Relaxed point defects in AgMg2InS4 (Pmn21)

Each is one defect in a periodic cell, named by the atoms that it adds and removes. Nearby atoms may have rearranged, and its site needn't be the most stable one. Unless it was free, the lattice is the bulk crystal's, which may come from another functional.

S in place of one Mg atom (Ag6In6Mg11S25, charge -2), loosely relaxed in r2SCAN+rVV10:
48
Lattice="0 6.9395 -6.6008 8.167 0 -6.6008 -8.167 -6.9395 -6.6008" pbc="T T T"
S 0.003 -1.322 -17.21
Ag 0.094 1.133 -16.33
S -1.966 -2.371 -13.969
S 2.047 -2.403 -13.978
S 4.108 1.252 -14.024
S 6.264 4.583 -13.993
S 0.018 1.19 -13.787
In 0.111 -1.229 -13.202
Ag -4.002 -1.011 -13.19
Mg -2.088 2.302 -13.194
Mg 2.091 2.32 -13.195
Mg -1.883 -4.689 -13.138
S 0.599 -5.491 -13.031
S 5.99 2.429 -10.847
S -2.037 -4.631 -10.688
S 2.097 -4.605 -10.716
S 0.04 -1.263 -10.691
S -2.076 2.396 -10.724
S 2.124 2.371 -10.73
S -4.054 -1.155 -10.608
S 4.153 -1.136 -10.568
S 4.117 5.813 -10.587
Mg 2.092 -2.354 -9.94
Mg -2.021 -2.324 -9.926
In -4.11 1.216 -9.916
Ag -0.004 1.176 -9.899
Mg 2.073 4.676 -9.901
Mg -6.084 -2.266 -9.758
In 4.116 1.208 -9.82
Mg 6.12 4.631 -9.806
In -4.036 -5.721 -9.738
S 7.511 0.876 -8.143
S -1.98 -2.336 -7.475
S 2.105 -2.329 -7.472
S 2.007 4.697 -7.463
S -4.148 -5.563 -7.352
S 4.067 1.347 -7.366
S 0.041 1.165 -7.323
In 0.055 -1.235 -6.69
Mg -2.033 2.299 -6.654
Ag 4.198 -1.092 -6.556
Mg 2.041 2.414 -6.621
Ag -4.112 -1.17 -6.544
In 0.08 5.908 -6.491
S 0.047 -1.298 -4.231
S 2.261 2.466 -4.218
Ag 0.123 1.316 -3.869
Mg -1.969 -2.267 -3.232

S in place of one Mg atom (Ag6In6Mg11S25, charge +1, atomic moments summing to 0.7 μB), relaxed in r2SCAN+rVV10:
48
Lattice="0 6.9395 -6.6008 8.167 0 -6.6008 -8.167 -6.9395 -6.6008" pbc="T T T"
S 0.05 -1.296 -17.286
Ag -0.046 1.137 -16.545
S 4.03 1.299 -14.174
S -1.937 -2.429 -14.09
S 6.154 4.528 -14.055
S -0.183 -5.93 -14.009
S -3.958 1.123 -13.995
S 0.071 1.158 -14.011
S 2.096 -2.296 -13.777
Mg -1.995 2.296 -13.292
Mg -2.098 -4.704 -13.187
Ag -4.022 -1.269 -13.186
Mg 2.055 2.329 -13.196
In -0.117 -1.121 -13.143
S 2 -4.421 -10.907
S -2.109 -4.582 -10.758
S 2.078 2.327 -10.771
S 6.08 2.326 -10.785
S -2.081 2.383 -10.839
S -0.08 -1.179 -10.701
S -4.153 -1.183 -10.611
S 4.105 -1.131 -10.625
S 4.095 5.738 -10.638
In -4.043 1.193 -10.051
Mg -2.086 -2.305 -9.909
Mg 2.007 -2.085 -9.897
In 4.084 1.226 -9.865
Mg 2.066 4.605 -9.884
Mg 6.133 4.614 -9.937
In -4.055 -5.817 -9.824
Mg -6.124 -2.401 -9.844
Ag -0.036 1.251 -9.818
S 2 -2.354 -7.5
S -1.987 -2.345 -7.481
S 4.022 1.237 -7.41
S 2.014 4.542 -7.442
S -0.006 1.147 -7.293
In 0.017 -1.206 -6.595
Ag 4.099 -1.179 -6.581
Mg -2.073 2.255 -6.627
In 0.003 5.655 -6.582
Ag -3.893 -0.985 -6.547
Mg 2.02 2.286 -6.535
S -6.397 -4.269 -6.406
S 0.022 -1.319 -4.134
S 2.095 2.282 -4.079
Mg -2.035 -2.298 -3.284
Ag -0.032 1.092 -3.297

S in place of one Mg atom (Ag6In6Mg11S25, charge -1, atomic moments summing to 0.7 μB), loosely relaxed in r2SCAN+rVV10:
48
Lattice="0 6.9395 -6.6008 8.167 0 -6.6008 -8.167 -6.9395 -6.6008" pbc="T T T"
S 0.004 -1.302 -17.384
Ag 0.085 1.17 -16.645
S 2.004 -2.456 -14.088
S 6.114 4.516 -14.099
S -1.987 -2.312 -14.042
S 0.007 1.146 -14.027
S 4.137 1.178 -13.979
Mg 2.063 2.307 -13.35
In 0.116 -1.229 -13.257
Mg -2.073 2.246 -13.276
Ag -4.009 -0.963 -13.208
Mg -2.032 -4.565 -13.141
S 0.899 -5.11 -12.543
S 2.114 2.356 -10.855
S 0.021 -1.245 -10.754
S -2.019 2.324 -10.805
S 6.109 2.402 -10.76
S -2.116 -4.603 -10.716
S -4.05 -1.162 -10.64
S 4.123 -1.11 -10.631
S 4.096 5.812 -10.6
S 2.216 -4.458 -10.416
Mg -6.096 -2.282 -9.87
Mg -2.01 -2.303 -9.916
In -3.992 1.171 -9.867
Ag 0.064 1.157 -9.873
In 4.107 1.239 -9.925
Mg 2.067 4.623 -9.946
Mg 6.125 4.673 -9.872
Mg 2.074 -2.155 -9.825
In -4.101 -5.728 -9.745
S -1.96 -2.354 -7.466
S 7.856 0.967 -7.547
S 4.092 1.328 -7.459
S 2.055 4.614 -7.497
S -4.205 -5.531 -7.363
S 2.056 -2.259 -7.383
S 0.023 1.17 -7.317
In -0.014 5.611 -6.654
Ag -4.152 -1.293 -6.603
In 0.004 -1.192 -6.583
Mg -2.036 2.271 -6.59
Mg 2.063 2.336 -6.626
Ag 4.168 -1.044 -6.534
S 2.151 2.391 -4.208
S -0.004 -1.276 -4.109
Ag 0.089 1.201 -3.469
Mg -2.058 -2.346 -3.34

S in place of one In atom (Ag6In5Mg12S25, charge +3), loosely relaxed in r2SCAN+rVV10:
48
Lattice="0 6.9395 -6.6008 8.167 0 -6.6008 -8.167 -6.9395 -6.6008" pbc="T T T"
S 0.012 -1.221 -17.42
Ag -0.002 1.022 -16.326
S 6.178 4.614 -14.055
S 0.002 -5.716 -13.994
S 4.124 1.227 -14.015
S -1.784 -2.094 -13.88
S 1.768 -2.084 -13.901
S -0.007 0.845 -13.87
S -0.016 -1.236 -13.189
Ag -4.083 -1.075 -13.177
Mg -2.139 2.27 -13.173
Mg 2.135 2.275 -13.155
Mg -2.003 -4.746 -13.091
S -0.014 -1.251 -11.045
S -2.05 2.308 -10.759
S 6.099 2.372 -10.754
S -2.033 -4.648 -10.666
S 2.021 -4.617 -10.668
S 2.061 2.292 -10.739
S 4.085 5.789 -10.657
S 4.116 -1.165 -10.633
S -4.093 -1.14 -10.614
Mg 6.144 4.683 -10.077
Mg -6.159 -2.263 -10.017
In -4.147 -5.75 -9.927
Mg -2.138 -2.358 -9.915
Mg 2.138 -2.321 -9.9
Ag 0.007 1.003 -9.904
In -4.067 1.221 -9.874
In 4.116 1.201 -9.894
Mg 2.063 4.613 -9.943
S -1.985 -2.402 -7.486
S 1.916 -2.41 -7.483
S 2.085 4.635 -7.488
S -4.194 -5.593 -7.444
S 0.017 1.124 -7.411
S 4.12 1.32 -7.42
Ag 4.017 -1.16 -6.653
In 0.036 5.785 -6.717
Ag -4.008 -1.185 -6.564
Mg -2 2.325 -6.61
Mg 2.045 2.325 -6.641
Mg -6.215 -4.661 -6.486
In -0.019 -1.186 -6.549
S 2.071 2.392 -4.182
S 0.013 -1.271 -4.11
Ag 0.006 1.148 -3.351
Mg -2.016 -2.327 -3.292

S in place of one In atom (Ag6In5Mg12S25, charge +1), loosely relaxed in r2SCAN+rVV10:
48
Lattice="0 6.9395 -6.6008 8.167 0 -6.6008 -8.167 -6.9395 -6.6008" pbc="T T T"
S 0.015 -1.243 -17.343
Ag -0.009 1.152 -16.446
S 6.167 4.601 -14.055
S 1.945 -2.271 -13.975
S -0.013 1.124 -13.953
S 4.098 1.269 -14.015
S 0.007 -5.768 -13.944
S -1.912 -2.248 -13.93
Mg -2.021 -4.671 -13.182
S -0.006 -1.278 -13.213
Mg -2.059 2.263 -13.204
Mg 2.04 2.296 -13.224
Ag -4.122 -1.137 -13.142
S -0.003 -1.292 -10.917
S -2.086 -4.612 -10.756
S -2.066 2.329 -10.765
S 2.064 2.317 -10.778
S 2.076 -4.598 -10.747
S 6.092 2.387 -10.726
S -4.091 -1.153 -10.591
S 4.119 -1.152 -10.647
S 4.099 5.773 -10.617
Mg 2.092 -2.302 -9.954
In -4.115 -5.748 -9.911
Mg -6.141 -2.285 -9.899
Mg -2.071 -2.334 -9.936
Ag -0.008 1.067 -9.878
In -4.073 1.215 -9.882
In 4.087 1.204 -9.911
Mg 2.056 4.611 -9.924
Mg 6.153 4.68 -9.901
S -1.983 -2.397 -7.49
S 1.98 -2.351 -7.513
S 2.017 4.59 -7.473
S -4.12 -5.662 -7.439
S -0.006 1.135 -7.352
S 4.089 1.299 -7.435
Mg -6.148 -4.647 -6.577
Ag -4.024 -1.173 -6.611
In -0.003 -1.212 -6.592
Ag 4.053 -1.143 -6.59
Mg -2.027 2.322 -6.582
Mg 2.029 2.303 -6.604
In 0.01 5.749 -6.62
S 2.068 2.371 -4.15
S 0.013 -1.281 -4.132
Mg -2.027 -2.319 -3.297
Ag -0.014 1.131 -3.295

S in place of one In atom (Ag6In5Mg12S25, charge +2, atomic moments summing to 0.7 μB), relaxed in r2SCAN+rVV10:
48
Lattice="0 6.9395 -6.6008 8.167 0 -6.6008 -8.167 -6.9395 -6.6008" pbc="T T T"
S 0.005 -1.226 -17.366
Ag -0.007 1.054 -16.363
S 6.176 4.598 -14.053
S 0.016 -5.802 -13.981
S 4.095 1.288 -14.009
S 0.002 1.499 -14.012
S 1.766 -2.295 -13.874
S -1.795 -2.316 -13.842
S -0.027 -1.378 -13.181
Ag -4.067 -1.102 -13.151
Mg -2.106 2.403 -13.197
Mg 2.107 2.426 -13.202
Mg -1.995 -4.796 -13.121
S -0.01 -1.383 -11.049
S -2.062 2.308 -10.764
S 2.08 2.295 -10.766
S -2.075 -4.668 -10.709
S 2.057 -4.632 -10.699
S 4.131 -1.168 -10.656
S 6.109 2.376 -10.74
S -4.117 -1.165 -10.591
S 4.096 5.757 -10.597
Ag 0.01 0.997 -9.974
In -4.145 -5.768 -9.897
Mg -2.132 -2.379 -9.941
Mg -6.171 -2.283 -9.922
Mg 2.141 -2.332 -9.938
In -4.058 1.202 -9.866
In 4.11 1.191 -9.915
Mg 2.051 4.588 -9.92
Mg 6.155 4.663 -9.948
S -2.057 -2.269 -7.51
S 1.99 -2.245 -7.517
S 2.08 4.599 -7.465
S -4.124 -5.622 -7.425
S 0.007 1.154 -7.431
S 4.108 1.315 -7.439
In 0.038 5.72 -6.663
In -0.027 -1.165 -6.594
Ag -4.143 -1.134 -6.599
Ag 4.095 -1.111 -6.574
Mg -2.006 2.313 -6.601
Mg 2.036 2.298 -6.62
Mg -6.179 -4.747 -6.507
S 2.065 2.377 -4.154
S 0.016 -1.299 -4.143
Mg -2.014 -2.338 -3.294
Ag -0.005 1.109 -3.341

Ag in place of one S atom (Ag7In6Mg12S23, charge +1), loosely relaxed in r2SCAN+rVV10:
48
Lattice="0 6.9395 -6.6008 8.167 0 -6.6008 -8.167 -6.9395 -6.6008" pbc="T T T"
S 0.031 -1.287 -17.344
Ag -0.602 0.838 -16.215
S -1.98 -2.332 -14.102
S 2.072 -2.294 -14.081
S -3.965 1.22 -14.078
S 4.072 1.314 -14.128
S 6.185 4.596 -14.069
S 0.036 1.145 -13.853
S 0.042 -5.757 -13.836
Mg -2.034 -4.601 -13.244
In 0.028 -1.241 -13.214
Mg 2.103 2.3 -13.168
Ag -4.069 -1.185 -13.136
Mg -1.998 2.322 -13.14
Ag 1.381 -4.633 -10.814
S -2.075 -4.491 -10.789
S 6.128 2.312 -10.807
S 0.059 -1.416 -10.747
S 4.172 -1.159 -10.668
S -2.117 2.284 -10.718
S 2.075 2.299 -10.733
S -4.074 -1.051 -10.623
S 4.125 5.754 -10.644
In -4.042 -5.771 -9.954
In -4.349 1.384 -10.04
Mg -6.048 -2.272 -9.937
Ag -0.02 1.031 -9.888
In 4.124 1.201 -9.914
Mg 2.083 4.604 -9.905
Mg 6.147 4.578 -9.947
Mg -2.075 -2.2 -9.845
Mg 2.161 -2.085 -9.781
S 2.033 4.586 -7.458
S -1.964 -2.351 -7.423
S 2.018 -2.348 -7.407
S 4.107 1.278 -7.44
S 0.036 1.154 -7.337
Mg -6.018 -4.63 -6.983
Mg -2.038 2.285 -6.671
In 0.016 -1.172 -6.55
Ag 4.121 -1.128 -6.588
Ag -4.012 -1.048 -6.622
Mg 2.059 2.301 -6.591
In 0.024 5.719 -6.629
S 0.045 -1.268 -4.087
S 2.112 2.349 -4.127
Mg -1.985 -2.356 -3.31
Ag 0.015 1.144 -3.223

Ag in place of one S atom (Ag7In6Mg12S23, charge +3), relaxed in r2SCAN+rVV10:
48
Lattice="0 6.9395 -6.6008 8.167 0 -6.6008 -8.167 -6.9395 -6.6008" pbc="T T T"
S -0.035 -1.296 -17.259
Ag -0.048 1.174 -17.159
S -2.201 -2.437 -14.187
S -3.977 1.143 -14.138
S 4.168 1.252 -14.06
S 6.104 4.56 -14.015
S -0.037 -5.768 -13.896
In -0.009 -2.042 -13.413
Mg -2.145 -4.719 -13.239
Ag -4.132 -1.169 -13.122
Mg 2.937 2.966 -12.999
Ag 1.043 0.553 -11.226
S -0.043 -1.494 -11.034
S 2.114 -4.611 -10.899
S -2.2 2.47 -10.87
S -2.146 -4.526 -10.809
S 6.079 2.327 -10.789
S 2.211 2.525 -10.766
S 4.007 5.763 -10.715
S -4.113 -1.118 -10.642
S 4.033 -1.122 -10.632
In -4.104 -5.765 -10.007
Mg 2.039 -2.365 -10.041
Mg -6.106 -2.335 -10.016
Mg -2.124 -2.256 -9.976
Mg 6.032 4.617 -10.033
In -4.134 1.202 -9.912
In 4.142 1.202 -9.839
Mg 1.98 4.8 -9.796
Ag -0.592 1.671 -9.343
S -5.973 -2.452 -7.565
S 1.866 -2.303 -7.64
S -1.996 -2.153 -7.569
S 4.018 1.191 -7.409
S 1.949 4.651 -7.404
S 0.134 1.168 -7.175
Mg -6.028 -4.817 -6.745
Mg -2.467 -4.247 -6.624
Ag 3.959 -1.229 -6.65
Mg -1.936 2.251 -6.598
In 0.004 -1.195 -6.517
Ag -4.08 -1.112 -6.513
Mg 2.119 2.399 -6.546
In -0.075 5.74 -6.541
S -0.067 -1.256 -4.087
S 2.033 2.308 -4.137
Mg -2.117 -2.228 -3.248
Ag -0.059 1.148 -3.222

Ag in place of one S atom (Ag7In6Mg12S23, charge -1), relaxed in r2SCAN+rVV10:
48
Lattice="0 6.9395 -6.6008 8.167 0 -6.6008 -8.167 -6.9395 -6.6008" pbc="T T T"
S 0.009 -1.311 -17.463
Ag 0.02 1.072 -16.522
S -1.927 -2.353 -14.08
S 1.932 -2.371 -14.112
S 0.019 -5.781 -14.04
S 0.018 1.091 -14.008
S -4.083 1.173 -14.026
S 4.1 1.236 -14.021
Mg -1.986 -4.604 -13.237
Ag -4.038 -1.281 -13.223
Mg -1.999 2.145 -13.2
Mg 1.997 2.198 -13.201
In 0.029 -1.224 -12.858
S -2.045 -4.57 -10.767
S 2.09 -4.584 -10.812
S -4.081 -1.18 -10.651
S -2.071 2.23 -10.743
S 2.076 2.282 -10.747
S 6.067 2.35 -10.739
S 4.036 -1.159 -10.57
S 4.138 5.769 -10.643
Ag -0.06 -0.833 -10.196
Mg 1.985 4.687 -10.12
In -4.045 -5.765 -9.899
Mg -6.144 -2.299 -9.907
In -4.119 1.161 -9.881
Mg 6.165 4.633 -9.881
In 4.096 1.198 -9.842
Mg 2.129 -2.414 -9.716
Mg -2.224 -2.421 -9.633
Ag 0.006 1.858 -9.42
S -1.969 4.616 -7.648
S 2.02 4.621 -7.628
In -0.057 -1.185 -7.441
S 4.102 1.289 -7.382
S 2.164 -2.457 -7.318
S -2.249 -2.502 -7.242
S 0.017 1.35 -7.011
Mg -6.105 -4.628 -6.687
In 0.021 5.739 -6.732
Ag 4.214 -1.143 -6.58
Mg -2.098 2.416 -6.586
Mg 2.114 2.422 -6.56
Ag -4.287 -1.139 -6.498
S -0.001 -1.352 -4.537
S 2.123 2.346 -4.118
Mg -1.973 -2.287 -3.541
Ag 0 0.91 -3.441

Ag in place of one S atom (Ag7In6Mg12S23, charge -3), loosely relaxed in r2SCAN+rVV10:
48
Lattice="0 6.9395 -6.6008 8.167 0 -6.6008 -8.167 -6.9395 -6.6008" pbc="T T T"
S 0.02 -0.709 -16.551
Ag -0.11 0.922 -14.572
S -3.908 1.082 -14.016
S 3.937 1.304 -14.018
S -1.722 -2.474 -13.877
S 0.016 -6.134 -13.77
Mg -1.943 -4.763 -13.284
Mg 1.709 2.267 -13.279
Mg -1.883 2.419 -13.346
Ag -3.919 -1.413 -13.221
In 0.502 -1.149 -12.995
S -2.406 -4.409 -10.886
S 2.266 -4.408 -10.88
S -2.066 2.298 -10.865
S 2.051 2.324 -10.844
S -4.174 -1.114 -10.651
S 6.097 2.47 -10.726
S 4.056 -1.082 -10.636
S 4.202 5.792 -10.638
Ag -0.082 -5.095 -10.508
S -0.032 -1.368 -10.357
Mg 2.094 4.64 -10.065
In -4.187 -5.75 -9.857
Mg -6.269 -2.255 -9.928
Ag -0.008 1.139 -9.875
In -4.075 1.214 -9.888
In 4.087 1.282 -9.914
Mg -2.177 -2.253 -9.787
Mg 2.091 -2.252 -9.739
Mg 6.266 4.77 -9.659
S -2.108 4.485 -7.706
S 2.207 4.518 -7.701
S -5.952 -2.814 -7.63
S 4.077 1.234 -7.449
S 2.07 -2.303 -7.315
S -2.216 -2.162 -7.339
S -0.048 1.224 -7.293
Mg -6.076 -4.966 -6.676
In -0.042 -1.178 -6.73
Mg 2.051 2.372 -6.659
Ag 4.283 -1.151 -6.558
Mg -2.131 2.366 -6.606
Ag -4.544 -1.072 -6.532
In 0.038 5.157 -6.19
S 0.007 -1.258 -4.223
S 1.989 2.332 -4.199
Mg -2.052 -2.331 -3.474
Ag -0.063 1.102 -3.095

Ag in place of one S atom (Ag7In6Mg12S23, charge +2, atomic moments summing to 0.5 μB), loosely relaxed in r2SCAN+rVV10:
48
Lattice="0 6.9395 -6.6008 8.167 0 -6.6008 -8.167 -6.9395 -6.6008" pbc="T T T"
S -0.041 -1.325 -17.276
Ag -0.045 1.136 -17.052
S -2.121 -2.368 -14.13
S 2.002 -2.391 -14.11
S -4.13 1.208 -14.074
S 4.182 1.219 -14.023
S 6.089 4.518 -14.006
S -0.051 -5.824 -13.912
In -0.078 -1.209 -13.52
Mg -2.032 -4.616 -13.188
Ag -4.128 -1.172 -13.135
Mg 3.158 3.047 -12.877
Ag 0.781 0.901 -12.056
S -0.022 -1.308 -10.887
S 2.081 -4.571 -10.803
S 6.021 2.346 -10.837
S -2.112 2.366 -10.781
S 2.167 2.443 -10.767
S -2.145 -4.551 -10.743
S 4.01 5.763 -10.68
S 4.079 -1.173 -10.649
S -4.112 -1.131 -10.619
Mg 2.027 -2.286 -9.991
Mg 6.034 4.607 -9.96
In -4.137 -5.76 -9.947
Mg -6.114 -2.34 -9.941
Mg -2.085 -2.26 -9.941
In 4.117 1.144 -9.861
In -4.146 1.204 -9.884
Mg 1.986 4.719 -9.799
Ag -0.517 0.86 -9.601
S 1.943 -2.328 -7.567
S -1.971 -2.282 -7.5
S 4.116 1.274 -7.419
S 1.949 4.606 -7.398
S 0.145 1.092 -7.28
Mg -6.173 -4.682 -6.655
Mg -1.878 2.191 -6.656
Mg -2.398 -4.409 -6.553
Ag -4.131 -1.216 -6.586
Ag 4.007 -1.125 -6.625
Mg 2.113 2.335 -6.576
In -0.078 5.709 -6.555
In 0.028 -1.243 -6.496
S 2.023 2.316 -4.155
S -0.047 -1.255 -4.058
Ag -0.094 1.189 -3.252
Mg -2.078 -2.299 -3.243

Ag in place of one S atom (Ag7In6Mg12S23, charge -2, atomic moments summing to 0.3 μB), loosely relaxed in r2SCAN+rVV10:
48
Lattice="0 6.9395 -6.6008 8.167 0 -6.6008 -8.167 -6.9395 -6.6008" pbc="T T T"
S -0.057 -1.258 -17.449
Ag 0.021 1.154 -16.521
S -1.931 -2.378 -14.104
S 1.918 -2.39 -14.102
S 0.023 -5.783 -14.008
S 0.021 1.062 -13.996
S -4.092 1.168 -14.008
S 4.109 1.194 -14.028
Mg -1.994 -4.603 -13.21
Ag -4.013 -1.295 -13.214
Mg -1.991 2.141 -13.201
Mg 2.012 2.158 -13.196
In 0.013 -1.246 -12.794
S 2.111 -4.509 -10.769
S -2.083 -4.514 -10.749
S -4.288 -1.175 -10.678
S -2.084 2.238 -10.745
S 2.095 2.291 -10.74
S 6.067 2.356 -10.746
S 4.204 -1.153 -10.599
S 4.127 5.801 -10.635
Ag -0.052 -0.912 -10.204
Mg 2.004 4.68 -10.112
In -4.049 -5.732 -9.879
Mg -6.263 -2.33 -9.886
In -4.128 1.149 -9.896
In 4.099 1.175 -9.855
Mg 6.125 4.63 -9.89
Mg -2.292 -2.258 -9.726
Mg 2.203 -2.256 -9.736
Ag 0.001 1.798 -9.451
S -1.966 4.606 -7.622
S 2.02 4.615 -7.617
In -0.009 -1.208 -7.544
S 4.104 1.289 -7.386
S -2.213 -2.53 -7.298
S 2.211 -2.511 -7.308
S 0.014 1.338 -7.018
In 0.023 5.73 -6.715
Mg -6.1 -4.621 -6.63
Ag 4.199 -1.133 -6.576
Mg -2.1 2.387 -6.595
Mg 2.102 2.406 -6.568
Ag -4.243 -1.204 -6.527
S 0.049 -1.345 -4.526
S 2.095 2.331 -4.124
Mg -1.881 -2.308 -3.514
Ag -0.018 0.904 -3.416

Ag in place of one Mg atom (Ag7In6Mg11S24, charge -1), relaxed in r2SCAN+rVV10:
48
Lattice="0 6.9395 -6.6008 8.167 0 -6.6008 -8.167 -6.9395 -6.6008" pbc="T T T"
S -0.003 -1.291 -17.356
Ag -0.046 1.114 -16.436
S -1.976 -2.355 -14.068
S 2.036 -2.23 -14.11
S 6.174 4.574 -14.079
S -0.049 -5.798 -13.978
S -4.033 1.218 -14.042
S 4.108 1.282 -14.016
S -0.001 1.192 -13.887
Mg -2.019 -4.648 -13.226
Ag -4.078 -1.17 -13.181
In 0.037 -1.191 -13.227
Mg -2.064 2.3 -13.213
Mg 2.054 2.314 -13.232
S -2.091 -4.603 -10.786
S -2.103 2.335 -10.764
S 2.079 2.344 -10.777
S 6.073 2.351 -10.777
S 0.014 -1.278 -10.74
S 2.045 -4.62 -10.648
S -4.066 -1.174 -10.629
S 4.09 -1.166 -10.608
S 4.089 5.769 -10.636
In -4.079 -5.75 -9.867
Mg -6.12 -2.308 -9.914
Mg -2.031 -2.321 -9.93
Mg 2.046 -2.338 -9.91
Ag -0.021 1.139 -9.887
In -4.122 1.186 -9.896
In 4.076 1.194 -9.91
Mg 2.054 4.63 -9.913
Mg 6.128 4.635 -9.905
S -1.994 -2.347 -7.479
S 2.021 -2.327 -7.459
S 1.987 4.585 -7.477
S 4.072 1.285 -7.444
S 0.013 1.157 -7.329
Ag -6.128 -4.581 -6.575
In 0.005 -1.205 -6.618
Ag -4.059 -1.134 -6.553
Ag 4.114 -1.134 -6.58
Mg -2.023 2.307 -6.613
Mg 2.041 2.317 -6.596
In -0.006 5.785 -6.627
S 0.002 -1.297 -4.15
S 2.086 2.334 -4.166
Mg -2.042 -2.327 -3.312
Ag -0.025 1.129 -3.291

Ag in place of one In atom (Ag7In5Mg12S24, charge -2), relaxed in r2SCAN+rVV10:
48
Lattice="0 6.9395 -6.6008 8.167 0 -6.6008 -8.167 -6.9395 -6.6008" pbc="T T T"
S 0.001 -1.272 -17.347
Ag -0.015 1.172 -16.392
S -2.039 -2.394 -14.112
S 2.025 -2.378 -14.095
S 6.188 4.589 -14.097
S -4.08 1.239 -14.017
S 4.087 1.285 -14.04
S 0.004 -5.781 -13.935
S -0.002 1.196 -13.904
Mg -2.039 -4.572 -13.238
Ag -4.026 -1.211 -13.192
Mg -1.99 2.275 -13.233
Mg 1.983 2.266 -13.235
Ag -0.015 -1.231 -13.101
S -2.097 -4.594 -10.781
S 2.087 -4.607 -10.786
S 6.076 2.348 -10.797
S -2.101 2.355 -10.764
S 2.09 2.361 -10.766
S 0.004 -1.273 -10.568
S -4.084 -1.175 -10.634
S 4.089 -1.157 -10.608
S 4.09 5.793 -10.628
In -4.078 -5.728 -9.877
Mg -2.01 -2.297 -9.892
Mg 2.01 -2.313 -9.912
Ag -0.022 1.129 -9.887
In -4.098 1.175 -9.916
In 4.077 1.2 -9.908
Mg 2.052 4.644 -9.931
Mg 6.129 4.629 -9.859
Mg -6.121 -2.306 -9.847
S 1.98 4.594 -7.491
S 2.065 -2.356 -7.448
S -2.042 -2.339 -7.427
S 4.083 1.251 -7.436
S 0.022 1.17 -7.299
In 0.014 -1.231 -6.7
Mg -6.109 -4.57 -6.644
Ag -4.17 -1.163 -6.576
Ag 4.121 -1.149 -6.561
Mg -2.036 2.304 -6.633
Mg 2.06 2.321 -6.613
In 0.005 5.758 -6.593
S 0.013 -1.28 -4.191
S 2.085 2.344 -4.177
Mg -2.032 -2.303 -3.345
Ag -0.014 1.129 -3.284

Ag in place of one In atom (Ag7In5Mg12S24, charge -1, atomic moments summing to 0.7 μB), relaxed in r2SCAN+rVV10:
48
Lattice="0 6.9395 -6.6008 8.167 0 -6.6008 -8.167 -6.9395 -6.6008" pbc="T T T"
S 0.001 -1.254 -17.356
Ag -0.018 1.166 -16.394
S -1.957 -2.407 -14.072
S 1.96 -2.353 -14.137
S 6.191 4.595 -14.093
S -4.081 1.262 -14.014
S 4.089 1.269 -14.033
S 0.007 -5.785 -13.942
S 0.058 1.191 -13.904
Mg -2.04 -4.631 -13.211
Ag -3.974 -1.203 -13.204
Mg -1.974 2.245 -13.206
Mg 2.028 2.32 -13.218
Ag 0.012 -1.213 -13.128
S -2.092 -4.601 -10.761
S 2.073 -4.58 -10.776
S 6.078 2.347 -10.784
S -2.099 2.352 -10.755
S 2.085 2.361 -10.759
S -0.05 -1.256 -10.612
S -4.09 -1.158 -10.642
S 4.067 -1.159 -10.64
S 4.108 5.773 -10.606
In -4.078 -5.746 -9.883
Mg -6.128 -2.308 -9.931
Mg -2.041 -2.307 -9.882
Mg 1.983 -2.279 -9.915
Ag -0.02 1.137 -9.883
In -4.107 1.198 -9.911
In 4.074 1.195 -9.915
Mg 2.054 4.64 -9.917
Mg 6.154 4.621 -9.868
S 2.036 -2.319 -7.457
S 2.03 4.599 -7.467
S -2.057 -2.37 -7.417
S 4.083 1.251 -7.44
S 0.007 1.169 -7.305
In -0.01 -1.214 -6.659
Mg -6.138 -4.585 -6.625
Ag -4.187 -1.198 -6.623
Ag 4.121 -1.153 -6.552
Mg -2.037 2.313 -6.624
Mg 2.053 2.304 -6.617
In 0.019 5.75 -6.608
S 0.006 -1.286 -4.165
S 2.089 2.329 -4.176
Mg -2.052 -2.299 -3.34
Ag -0.017 1.125 -3.291

Mg in place of one S atom (Ag6In6Mg13S23, charge +2), loosely relaxed in r2SCAN+rVV10:
48
Lattice="0 6.9395 -6.6008 8.167 0 -6.6008 -8.167 -6.9395 -6.6008" pbc="T T T"
S 0.094 -1.26 -17.191
Ag 0.584 1.2 -16.396
S -2.014 -2.351 -14.054
S -4.064 1.161 -14.08
S 3.972 1.29 -14.069
S 6.235 4.61 -14.001
S 2.021 -2.574 -13.942
S -0.013 1.171 -13.866
S 0.088 -5.691 -13.602
In 0.009 -1.186 -13.321
Mg -2.091 -4.599 -13.154
Mg -2.118 2.287 -13.106
Ag -4.047 -1.191 -12.996
Mg 2.034 2.252 -13.04
Mg 1.1 -4.064 -11.885
S 0.193 -1.882 -10.909
S 6.093 2.346 -10.792
S -1.801 -4.643 -10.689
S -2.425 2.339 -10.699
S -5.847 -4.649 -10.624
S 4.129 -1.104 -10.65
S 1.998 2.247 -10.593
S 4.14 5.645 -10.639
S -3.997 -1.048 -10.505
In -4.735 1.384 -9.988
In -3.698 -5.949 -9.912
Mg -5.959 -2.245 -9.897
Mg 6.192 4.584 -9.883
Mg -2.022 -2.308 -9.83
In 4.129 1.232 -9.841
Mg 2.088 4.575 -9.808
Ag -0.3 1.622 -9.687
Mg 2.145 -1.748 -9.534
Mg -6.174 -4.898 -8.187
S -2.009 -2.384 -7.396
S 4.083 1.252 -7.362
S 2.046 4.593 -7.356
S 1.988 -2.369 -7.268
S -0.005 1.118 -7.221
Ag -4.089 -1.089 -6.654
Mg -2.128 2.276 -6.67
Ag 4.138 -1.175 -6.579
Mg 2.033 2.29 -6.56
In -0.052 -1.243 -6.471
In 0.055 5.722 -6.476
S 0.017 -1.349 -3.999
Ag 0.047 1.137 -3.786
Mg -2.083 -2.348 -3.241
